Relaxed point defects in In3AsSe3 (Cm)

Each is one defect in a periodic cell, named by the atoms that it adds and removes. Nearby atoms may have rearranged, and its site needn't be the most stable one. Unless it was free, the lattice is the bulk crystal's, which may come from another functional.

As in place of one In atom (As9In23Se24, charge -3, atomic moments summing to 0.5 μB), relaxed in r2SCAN+rVV10:
56
Lattice="1.1814 8.3018 -7.1246 1.1814 -8.3018 -7.1246 -13.8412 0 0.153" pbc="T T T"
Se -8.921 0.138 -13.572
Se -2.88 -1.478 -12.713
Se 0.956 -0.023 -12.087
Se -6.414 -2.274 -11.933
Se -5.823 1.79 -11.822
As -4.387 -0.821 -10.895
In 1.634 -2.068 -10.574
In 1.613 2.066 -10.621
Se -2.72 -4.173 -10.392
Se -2.56 4.28 -10.424
Se -9.623 2.025 -10.306
Se -9.62 -2.079 -10.196
Se -2.061 0.305 -10.164
In -2.461 -1.956 -8.848
In -9.093 4.14 -8.791
As -6.436 -0.067 -8.699
In -2.234 2.366 -8.657
In -9.115 -4.194 -8.636
In -9.03 0.017 -8.562
As -6.503 3.998 -8.484
As 0.355 -6.252 -8.436
As 0.227 -2.13 -8.397
As 0.218 6.216 -8.393
As -6.522 -4.297 -8.297
As 0.4 2.18 -8.328
In -2.648 6.245 -8.298
In -5.826 -2.034 -7.126
In 1.136 -0.027 -7.136
In -5.735 1.856 -7.107
In -12.629 -4.167 -6.95
In -12.458 4.257 -6.956
In -6.039 6.03 -6.965
In -12.555 8.238 -7.011
In -5.678 -6.385 -6.903
Se -3.175 -6.155 -6.508
Se -3.354 -1.986 -6.484
Se -3.374 2.574 -6.412
Se -9.997 4.293 -6.416
Se -10.178 -4.165 -6.343
Se -10.26 0.044 -6.349
Se -0.243 4.187 -4.963
Se -0.322 -4.161 -4.929
Se -7.243 -2.168 -4.875
Se -0.363 -0.002 -4.93
Se -7.249 1.926 -4.898
In -6.295 -4.293 -3.607
In 0.463 2.083 -3.557
In 0.408 -2.076 -3.464
In -6.359 -0.109 -3.506
In -6.537 4.047 -3.508
Se -10.796 -2.063 -3.252
Se -3.793 -0.026 -3.296
Se -10.773 2.106 -3.233
In -3.456 2.042 -1.73
In -10.284 0.006 -1.642
As -7.704 -0.097 -1.266

As in place of one Se atom (As9In24Se23, charge +1), relaxed in r2SCAN+rVV10:
56
Lattice="1.1814 8.3018 -7.1246 1.1814 -8.3018 -7.1246 -13.8412 0 0.153" pbc="T T T"
Se 0.872 -0.014 -12.042
Se -6.058 2.01 -11.975
Se -5.973 -2.093 -11.93
In 1.635 2.093 -10.676
In 1.678 -2.046 -10.608
In -5.179 -0.009 -10.553
In -5.317 4.14 -10.614
In -5.16 -4.163 -10.549
Se -2.714 4.131 -10.441
Se -2.564 -4.145 -10.315
Se -2.582 -0.014 -10.319
Se -9.596 2.094 -10.296
Se -9.576 -2.086 -10.097
In -9.114 4.282 -8.885
In -2.384 6.236 -8.844
In -2.255 -6.288 -8.73
In -2.277 2.118 -8.734
In -9.121 -4.259 -8.604
In -2.203 -2.08 -8.649
In -9.126 0.07 -8.587
As 0.217 6.285 -8.544
As 0.365 -6.279 -8.404
As 0.352 2.092 -8.418
As -6.515 -4.165 -8.326
As 0.439 -2.074 -8.329
As -6.521 -0.007 -8.324
As -6.57 4.152 -8.331
In 1.038 4.265 -7.173
In -5.683 -6.253 -7.004
In -5.685 -2.089 -6.979
In -5.693 2.066 -6.989
In -5.693 6.252 -7.022
In -12.614 8.224 -6.954
In -12.599 -4.213 -6.917
In -12.598 0.049 -6.888
Se -10.265 4.997 -6.569
Se -3.237 6.264 -6.475
Se -3.237 -6.247 -6.408
Se -10.184 -4.78 -6.355
Se -3.245 -2.03 -6.355
Se -3.247 2.2 -6.408
As -10.157 7.478 -6.377
Se -10.177 0.558 -6.331
Se -0.359 -4.164 -4.963
Se -0.362 0.025 -4.954
Se -7.313 -2.085 -4.886
Se -7.25 2.13 -4.85
Se -0.275 4.174 -4.886
In 0.452 -2.076 -3.599
In -6.502 0.005 -3.492
In 0.491 2.053 -3.523
Se -10.76 -2.056 -3.447
Se -3.9 0.025 -3.328
Se -10.746 2.02 -3.185
In -10.386 -0.121 -1.625
As -7.777 -0.001 -1.236

As in place of one Se atom (As9In24Se23, charge -1), relaxed in r2SCAN+rVV10:
56
Lattice="1.1814 8.3018 -7.1246 1.1814 -8.3018 -7.1246 -13.8412 0 0.153" pbc="T T T"
In -11.447 -0.032 -14.052
Se -8.99 0.008 -13.483
Se -6.115 -2.104 -11.977
Se 0.892 -0.026 -12.026
Se -6.115 2.063 -11.978
As -2.524 -0.01 -10.69
In 1.679 -2.099 -10.607
In -5.104 -0.018 -10.637
In 1.673 2.055 -10.61
Se -2.654 -4.207 -10.407
Se -2.662 4.177 -10.4
Se -9.56 -2.087 -10.303
Se -9.565 2.06 -10.301
In -2.316 -1.93 -8.914
In -2.318 1.907 -8.906
In -2.296 -6.206 -8.716
In -9.164 -4.164 -8.668
In -9.127 -0.012 -8.657
In -9.168 4.136 -8.663
In -2.302 6.182 -8.712
As 0.327 -6.254 -8.395
As -6.557 -4.167 -8.367
As 0.311 -2.11 -8.41
As -6.515 -0.021 -8.414
As 0.311 2.055 -8.409
As -6.56 4.115 -8.365
As 0.322 6.193 -8.393
In -5.753 -6.238 -6.998
In -5.66 -2.076 -7.049
In -12.628 -0.028 -6.965
In -5.661 2.028 -7.04
In -5.756 6.188 -7
In -12.634 -4.165 -6.935
In -12.637 4.106 -6.929
Se -3.199 -2.156 -6.531
Se -3.202 2.199 -6.532
Se -3.297 -6.255 -6.399
Se -10.177 -4.142 -6.356
Se -10.173 0.01 -6.36
Se -10.18 4.165 -6.352
Se -3.302 6.298 -6.397
Se -0.32 -4.188 -4.912
Se -7.224 -2.079 -4.892
Se -0.33 -0.024 -4.934
Se -7.225 2.041 -4.885
Se -0.323 4.143 -4.908
In -6.433 -4.163 -3.495
In 0.442 -2.095 -3.52
In -6.423 -0.019 -3.47
In 0.444 2.051 -3.522
In -6.425 4.129 -3.495
Se -10.789 -2.094 -3.178
Se -3.834 -0.013 -3.218
Se -10.787 2.063 -3.181
In -10.362 -0.012 -1.554
As -7.757 -0.024 -1.233

Se in place of one In atom (As8In23Se25, charge +1), relaxed in r2SCAN+rVV10:
56
Lattice="1.1814 8.3018 -7.1246 1.1814 -8.3018 -7.1246 -13.8412 0 0.153" pbc="T T T"
Se -9.173 0.035 -13.902
Se -6.044 -2.069 -11.961
Se -6.046 2.051 -11.961
Se 0.536 -0.003 -11.818
In -5.227 -4.159 -10.587
In 1.583 -2.018 -10.606
In 1.579 2.014 -10.599
In -5.23 4.146 -10.587
In -5.23 -0.006 -10.544
Se -2.618 -4.156 -10.343
Se -9.641 -2.045 -10.317
Se -2.641 -0.001 -10.282
Se -9.644 2.049 -10.311
Se -2.621 4.151 -10.343
In -2.316 -6.274 -8.744
In -9.168 -4.134 -8.732
In -2.264 -2.095 -8.654
In -9.208 0.002 -8.656
In -2.267 2.094 -8.652
In -9.17 4.14 -8.725
In -2.312 6.272 -8.747
As 0.378 -6.263 -8.474
As 0.38 6.261 -8.472
As -6.565 -4.145 -8.36
As -6.566 4.121 -8.359
As 0.35 -2.17 -8.327
As -6.602 -0.014 -8.339
As 0.346 2.161 -8.317
In -5.72 -6.207 -7.011
In -5.733 -2.073 -7
In -5.737 2.046 -7.001
In -5.718 6.183 -7.01
In -12.662 -0.005 -6.937
In -12.568 -4.212 -6.821
In -12.571 4.207 -6.819
Se -3.26 -6.237 -6.417
Se -10.095 -4.331 -6.387
Se -3.296 -2.08 -6.357
Se -3.303 2.135 -6.356
Se -10.101 4.38 -6.385
Se -3.26 6.291 -6.42
Se -10.206 0.017 -6.339
Se -0.356 -4.192 -4.9
Se -0.38 -0.001 -4.931
Se -0.361 4.184 -4.898
Se -7.27 -2.091 -4.839
Se -7.272 2.077 -4.837
In 0.526 -2.075 -3.623
In 0.533 2.071 -3.625
In -6.443 -0.005 -3.477
Se -10.719 -2.156 -3.367
Se -10.713 2.156 -3.369
Se -3.831 -0.001 -3.303
In -10.258 0 -1.908
As -7.736 -0.012 -1.213
Se -0.029 0.005 -0.103

Se in place of one In atom (As8In23Se25, charge -1), loosely relaxed in r2SCAN+rVV10:
56
Lattice="1.1814 8.3018 -7.1246 1.1814 -8.3018 -7.1246 -13.8412 0 0.153" pbc="T T T"
In -11.446 -0.015 -14.053
Se -9.019 0.009 -13.36
Se 0.835 -0.004 -12.081
Se -6.045 -2.061 -11.878
Se -6.046 2.071 -11.879
In 1.634 -2.144 -10.738
In 1.661 2.125 -10.735
Se -9.649 -2.486 -10.564
Se -9.626 2.495 -10.556
In -5.29 -4.159 -10.496
In -5.294 4.17 -10.494
In -5.309 0.008 -10.363
Se -2.672 -4.145 -10.326
Se -2.675 -0.002 -10.349
Se -2.674 4.151 -10.333
Se -9.847 -0.006 -9.477
In -2.253 -6.223 -8.709
In -2.253 -2.049 -8.702
In -2.24 2.053 -8.718
In -2.247 6.218 -8.706
In -9.149 -4.141 -8.616
In -9.134 4.117 -8.583
As 0.363 -2.091 -8.478
As 0.373 2.068 -8.485
As 0.373 -6.249 -8.442
As 0.381 6.215 -8.439
As -6.81 0.02 -8.261
As -6.547 -4.095 -8.223
As -6.529 4.106 -8.209
Se -9.916 0.003 -7.164
In -12.508 -0.011 -7.076
In -12.659 -4.152 -6.954
In -5.655 -1.908 -6.99
In -5.615 1.922 -6.984
In -5.699 -6.186 -6.912
In -12.654 4.121 -6.943
In -5.693 6.208 -6.909
Se -3.227 -6.242 -6.383
Se -3.207 -2.137 -6.371
Se -3.171 2.188 -6.378
Se -3.22 6.305 -6.381
Se -10.216 -3.939 -6.34
Se -10.214 3.904 -6.311
Se -0.419 -4.084 -4.994
Se -0.126 -0.018 -5
Se -0.428 4.059 -4.996
Se -7.217 -2.057 -4.792
Se -7.191 2.061 -4.796
In 0.535 -2.11 -3.557
In 0.521 2.083 -3.56
In -6.453 0 -3.364
Se -3.833 -0.003 -3.217
Se -10.723 -2.047 -3.051
Se -10.733 2.019 -3.075
In -10.338 -0.003 -1.416
As -7.729 0.008 -1.099

Se in place of one In atom (As8In23Se25, charge -3), loosely relaxed in r2SCAN+rVV10:
56
Lattice="1.1814 8.3018 -7.1246 1.1814 -8.3018 -7.1246 -13.8412 0 0.153" pbc="T T T"
Se -8.121 -0.582 -13.166
Se 0.715 0.04 -12.072
Se -6.196 1.977 -12.066
Se -5.992 -2.193 -12.003
In 1.526 -1.939 -10.691
In 1.52 2.026 -10.695
In -5.312 -0.049 -10.643
Se -9.677 -2.071 -10.353
Se -2.71 -0.037 -10.421
Se -2.72 4.115 -10.41
Se -2.591 -4.234 -10.304
Se -9.68 2.069 -10.344
In -2.232 -2.08 -8.751
In -2.264 2.059 -8.8
In -2.159 -6.31 -8.665
In -9.233 -4.135 -8.727
In -9.251 -0.001 -8.741
In -9.274 4.143 -8.678
In -2.062 6.113 -8.708
As -6.608 -4.185 -8.404
As 0.354 -2.019 -8.356
As -6.632 -0.017 -8.403
As 0.316 2.21 -8.378
As -6.649 4.143 -8.445
As 0.435 -6.413 -8.231
As 0.435 6.732 -8.125
In -5.761 6.248 -7.165
In -5.794 -6.312 -7.101
In 1.158 -4.184 -7.085
In -5.759 -2.104 -7.08
In -5.763 2.095 -7.1
In 1.105 4.424 -7.12
Se -11.383 -7.776 -7
In 1.162 0.118 -7.045
Se -3.313 -2.051 -6.465
Se -3.317 2.026 -6.499
Se -3.354 6.194 -6.494
Se -3.372 -6.199 -6.429
Se -10.185 -4.047 -6.391
Se -10.196 -0.06 -6.399
Se -10.299 3.904 -6.39
Se -0.339 -4.083 -4.87
Se -7.248 -2.082 -4.897
Se -0.31 0.06 -4.86
Se -7.206 2.039 -4.882
Se -0.368 4.206 -4.894
In -6.489 -4.248 -3.577
In -6.322 -0.039 -3.503
In -6.344 4.078 -3.459
In 0.407 2.168 -3.418
In 0.325 -2.029 -3.327
Se -3.768 -0.041 -3.239
Se -10.795 2.11 -3.222
Se -10.869 -2.07 -3.132
In -10.526 0.011 -1.477
As -7.823 -0.011 -1.404

Se in place of one In atom (As8In23Se25, charge -2, atomic moments summing to 0.6 μB), loosely relaxed in r2SCAN+rVV10:
56
Lattice="1.1814 8.3018 -7.1246 1.1814 -8.3018 -7.1246 -13.8412 0 0.153" pbc="T T T"
Se -8.285 -0.509 -13.21
Se 0.726 0.037 -12.062
Se -6.018 -2.118 -12.002
Se -6.107 2.049 -12.017
In 1.534 -1.944 -10.689
In 1.539 2.025 -10.699
In -5.269 -0.01 -10.613
Se -2.672 -0.001 -10.403
Se -2.671 4.157 -10.378
Se -2.637 -4.176 -10.343
Se -9.669 -2.099 -10.317
Se -9.662 2.053 -10.333
In -2.234 2.081 -8.764
In -2.22 -6.254 -8.705
In -9.242 -4.155 -8.697
In -2.236 -2.064 -8.745
In -9.236 -0.008 -8.724
In -9.241 4.121 -8.684
In -2.143 6.221 -8.701
As -6.618 -4.168 -8.396
As 0.354 -2.014 -8.364
As -6.617 -0.008 -8.39
As 0.353 2.228 -8.377
As -6.618 4.145 -8.408
As 0.357 -6.373 -8.296
As 0.44 6.651 -8.201
Se -11.573 -8.024 -7.125
In -5.769 -6.273 -7.091
In 1.12 -4.179 -7.098
In -5.748 -2.098 -7.071
In -5.741 2.082 -7.07
In 1.166 4.405 -7.087
In -5.751 6.26 -7.129
In -12.661 0.122 -6.9
Se -3.304 -2.048 -6.455
Se -3.295 2.053 -6.469
Se -3.333 6.223 -6.453
Se -3.345 -6.21 -6.431
Se -10.234 -4.353 -6.381
Se -10.193 -0.174 -6.391
Se -10.239 3.916 -6.376
Se -0.358 -4.098 -4.881
Se -7.255 -2.086 -4.893
Se -0.312 0.058 -4.883
Se -7.231 2.058 -4.883
Se -0.359 4.213 -4.912
In -6.442 -4.177 -3.515
In -6.36 -0.021 -3.512
In -6.397 4.119 -3.475
In 0.371 -2.036 -3.402
In 0.399 2.163 -3.444
Se -3.791 -0.011 -3.264
Se -10.835 -2.101 -3.155
Se -10.805 2.073 -3.195
In -10.487 -0.018 -1.517
As -7.797 0.004 -1.37

Se in place of one As atom (As7In24Se25, charge -1), relaxed in r2SCAN+rVV10:
56
Lattice="1.1814 8.3018 -7.1246 1.1814 -8.3018 -7.1246 -13.8412 0 0.153" pbc="T T T"
Se -9.122 0.112 -13.474
Se 0.787 -0.008 -12.115
Se -6.102 -2.174 -12.005
Se -6.116 2.108 -11.99
In 1.66 -2.093 -10.772
In 1.659 2.087 -10.762
In -5.38 -0.039 -10.732
In -5.305 -4.199 -10.525
Se -2.734 4.171 -10.482
Se -2.675 -4.172 -10.448
Se -9.584 -2.107 -10.446
Se -9.603 2.153 -10.437
In -5.388 4.111 -10.398
Se -2.793 -0.013 -10.289
In -9.282 0.021 -8.908
In -2.316 -6.196 -8.761
In -2.251 -2.136 -8.776
In -2.283 2.139 -8.806
In -2.307 6.177 -8.798
In -9.105 -4.097 -8.695
In -9.024 4.148 -8.667
As 0.309 -6.249 -8.524
As 0.363 -2.092 -8.524
Se -6.704 0.052 -8.523
As 0.333 2.047 -8.532
As 0.307 6.195 -8.525
As -6.511 -3.934 -8.227
As -6.503 3.72 -8.103
In -5.756 5.993 -7.078
In -5.749 -6.131 -7.013
In -12.638 -4.184 -7.041
In -12.607 -0.019 -7.046
In -12.631 4.119 -7.049
In -5.56 -1.82 -6.721
Se -3.109 -2.615 -6.467
Se -10.143 0.1 -6.53
Se -3.204 2.755 -6.542
Se -3.305 6.41 -6.497
Se -3.293 -6.396 -6.445
Se -10.204 -4.028 -6.419
Se -10.212 4.223 -6.413
In -4.835 0.857 -6.103
Se -0.337 -4.144 -5.024
Se -0.289 0.002 -5.019
Se -0.33 4.135 -5.022
Se -7.076 2.017 -4.866
Se -7.339 -2.141 -4.748
In 0.499 -2.088 -3.613
In 0.506 2.085 -3.613
In -6.676 -0.035 -3.306
Se -10.757 -2.047 -3.174
Se -3.999 0.006 -3.23
Se -10.735 2.091 -3.177
In -10.414 0.009 -1.508
As -7.846 -0.036 -1.023
In -0.065 -0.031 -0.044

Se in place of one As atom (As7In24Se25, charge -3), loosely relaxed in r2SCAN+rVV10:
56
Lattice="1.1814 8.3018 -7.1246 1.1814 -8.3018 -7.1246 -13.8412 0 0.153" pbc="T T T"
Se -8.969 0.044 -13.443
Se 0.848 0.09 -12.11
Se -6.093 2.108 -11.962
Se -5.822 -1.771 -11.885
In 1.328 -2.124 -10.719
In -11.982 2.067 -10.555
Se -2.36 0.07 -10.527
In -5.333 4.14 -10.481
Se -2.674 4.302 -10.492
Se -2.862 -4.089 -10.333
Se -9.968 -2.091 -10.219
In -5.114 0.334 -10.217
Se -9.428 2.032 -10.137
In -2.002 2.181 -8.976
In -2.448 -1.972 -8.835
Se -7.173 -1.068 -8.802
In -2.349 -6.115 -8.72
In -9.168 -4.124 -8.655
In -2.236 6.24 -8.74
As -6.589 -4.499 -8.491
In -9.462 -0.072 -8.488
As 0.563 2.152 -8.487
In -8.929 4.141 -8.473
As 0.291 -6.203 -8.418
As 0.15 -2.082 -8.387
As 0.39 6.205 -8.387
As -6.364 3.76 -8.126
In -4.977 1.094 -7.449
In 1.064 -0.001 -7.098
In -12.593 -8.273 -6.962
In -5.765 -6.443 -6.963
In -12.641 -4.115 -6.978
In -6.002 -2.509 -6.951
In -5.699 6.015 -6.97
In -12.489 4.173 -6.874
Se -3.672 -1.459 -6.606
Se -2.877 2.425 -6.633
Se -3.243 6.55 -6.461
Se -3.35 -5.844 -6.404
Se -10.207 -4.089 -6.336
Se -10.366 0.121 -6.161
Se -10.06 4.26 -6.187
Se -6.731 1.72 -5.464
Se -0.46 4.074 -5.052
Se -0.271 -4.166 -4.901
Se -0.422 -0.068 -4.893
Se -7.394 -2.143 -4.758
In -6.749 4.017 -3.879
In -6.46 0.022 -3.579
In 0.379 2.071 -3.559
In 0.529 -2.091 -3.495
Se -3.837 0.069 -3.175
Se -10.73 -2.132 -3.053
Se -10.861 2.058 -3.139
In -10.294 0.01 -1.501
As -7.685 -0.184 -1.275

Se in place of one As atom (As7In24Se25, charge -2, atomic moments summing to 0.6 μB), loosely relaxed in r2SCAN+rVV10:
56
Lattice="1.1814 8.3018 -7.1246 1.1814 -8.3018 -7.1246 -13.8412 0 0.153" pbc="T T T"
In -11.42 -0.01 -14.074
Se -8.977 0.069 -13.452
Se 0.829 0.086 -12.111
Se -5.812 -1.9 -11.868
Se -6.086 2.048 -11.948
In 1.337 -2.115 -10.718
In -12.002 2.069 -10.568
Se -2.413 0.071 -10.516
In -5.33 4.121 -10.498
Se -2.678 4.283 -10.491
Se -2.736 -4.087 -10.315
Se -9.953 -2.08 -10.264
Se -9.445 2.04 -10.175
In -5.125 0.331 -10.146
In -2.012 2.181 -8.953
In -2.415 -1.944 -8.798
Se -7.163 -1.023 -8.831
In -2.236 6.237 -8.753
In -2.322 -6.161 -8.702
In -9.21 -4.131 -8.709
As -6.618 -4.531 -8.482
In -9.489 -0.06 -8.536
As 0.552 2.129 -8.49
In -8.98 4.148 -8.504
As 0.305 -6.235 -8.412
As 0.171 -2.082 -8.381
As 0.385 6.193 -8.407
As -6.409 3.77 -8.158
In -4.999 1.252 -7.401
In 1.066 -0.003 -7.079
In -5.751 -6.496 -6.962
In -12.652 -4.139 -6.976
In -5.968 -2.486 -7.021
In -5.681 5.977 -6.968
In -12.519 4.161 -6.886
Se -3.682 -1.409 -6.606
Se -2.855 2.47 -6.594
Se -3.244 6.573 -6.477
Se -3.363 -5.809 -6.418
Se -10.204 -4.071 -6.374
Se -10.35 0.093 -6.191
Se -10.093 4.275 -6.217
Se -6.789 1.862 -5.292
Se -0.454 4.081 -5.039
Se -0.285 -4.166 -4.915
Se -0.433 -0.068 -4.893
Se -7.354 -2.157 -4.813
In -6.55 4.043 -3.708
In -6.468 -0.005 -3.55
In 0.377 2.066 -3.563
In 0.533 -2.093 -3.513
Se -3.845 0.064 -3.197
Se -10.861 2.048 -3.174
Se -10.725 -2.128 -3.088
In -10.322 0.004 -1.516
As -7.715 -0.227 -1.258
